Relaxed surfaces of Cu2AlBSe4 (I-4)

Miller indices refer to the conventional cell with roughly a = 5.5 Å, c = 10.5 Å. A slab's termination, or an adsorbate's site, needn't be the most stable one. Unless it was free, the lattice is the bulk crystal's, which may come from another functional.

A (101) slab (3 Al, 3 B, 6 Cu and 12 Se atoms), relaxed in r2SCAN with the first 8 atoms held:
24
Lattice="5.4242 0 0 -2.7121 5.8835 0 0 0 27.9068" pbc="T T F"
Cu 2.712 3.383 11.884
Se 4.206 1.573 12.3
Cu 0 5.7 13.087
Se 1.508 3.95 13.861
Al 0 2.133 14.29
Se 1.218 0.183 14.976
B 2.712 4.45 15.494
Se 3.916 2.827 16.023
Se -0.909 3.892 7.217
Cu 2.853 5.187 7.899
Cu 2.998 2.699 8.629
Se 4.15 0.58 9.093
Al -0.129 4.583 9.345
Se 1.178 2.701 10.164
B 0.005 1.036 10.702
Se -1.492 5.322 11.216
Cu 2.709 0.873 16.697
Se 1.524 4.966 17.118
Cu -0.017 3.27 17.902
Se 1.429 1.451 18.634
Al 2.752 5.372 19.154
B 3.064 1.723 19.711
Se -1.422 3.462 19.916
Se 3.827 0.216 20.707

A (102) slab (6 Al, 6 B, 12 Cu and 24 Se atoms), relaxed in r2SCAN with the first 16 atoms held:
48
Lattice="5.4242 0 0 0 15.0574 0 0 0 23.9021" pbc="T T F"
Se 1.494 5.393 10.832
Cu 0 3.477 11.015
Cu 0 7.242 11.015
Se 1.204 9.299 10.998
B 0 11.006 11.015
Se 1.218 12.703 11.042
Al 0 14.77 11.015
Se 1.508 1.571 11.19
Se 4.206 10.968 12.712
B 2.712 1.523 12.896
Se 3.93 3.22 12.923
Al 2.712 5.288 12.896
Cu 2.712 9.052 12.896
Cu 2.712 12.816 12.896
Se 3.916 14.873 12.879
Se 4.22 7.146 13.071
Se 1.555 9.245 6.913
Se 1.165 1.492 7.033
Se 1.325 13.332 7.026
Se 1.638 5.392 7.428
Cu 0.618 11.228 7.72
B 0.393 14.849 7.747
Cu 0.38 7.426 7.793
Al 0.568 3.456 8.226
Cu 2.567 1.713 8.986
Al 2.585 9.236 8.991
Cu 2.597 12.807 9.03
Se 4.198 14.872 8.959
B 2.75 5.508 9.142
Se 3.868 3.689 9.188
Se 3.917 7.181 9.178
Se 4.234 11.04 9.285
Se 1.509 1.583 14.589
Se 1.172 5.313 14.767
Se 1.235 8.774 14.783
Al 5.422 10.775 14.78
B 5.402 7.065 14.85
Se 1.421 12.804 14.915
Cu 5.368 14.828 14.864
Cu 5.033 3.391 15.044
B 3.032 12.76 16.03
Al 3.372 1.497 16.058
Cu 3.153 8.966 16.078
Cu 3.125 5.119 16.155
Se 4.412 7.072 16.584
Se 3.929 11.1 16.656
Se 3.961 14.345 16.806
Se 4.173 3.261 17.249

A (103) slab (4 Al, 4 B, 8 Cu and 16 Se atoms), relaxed in r2SCAN with the first 12 atoms held:
32
Lattice="5.4242 0 0 -2.7121 9.6674 0 0 0 25.6579" pbc="T T F"
Cu 2.712 0.537 10.732
Se 3.916 2.558 11.115
B 2.712 4.23 11.464
Se -1.494 5.889 11.82
Al 2.712 7.922 12.197
Se 1.508 0.044 12.729
Cu 0 1.947 12.929
Se 1.494 3.862 13.121
Cu 0 5.64 13.661
Se 1.204 7.661 14.045
B 0 9.332 14.394
Se 3.93 1.324 14.75
Se 4.377 3.317 7.053
Cu 2.876 1.81 7.831
Se -1.331 7.312 7.949
Cu 3.4 5.096 8.263
Se 1.138 0.813 8.924
B -2.294 8.612 8.976
Al -0.136 2.923 9.167
Se 1.55 4.6 9.751
Cu -0.129 6.359 9.845
Se 1.514 8.371 10.16
Al 2.657 3.305 15.162
Se -1.318 5.23 15.633
Cu 2.669 7.236 15.977
Se -1.158 9.057 16.087
B 0.293 4.913 16.725
Cu 5.027 1.021 16.832
Se 1.076 3.106 16.95
Al 0.706 8.639 17.548
Se 1.255 6.292 17.76
Se 4.474 0.328 18.977
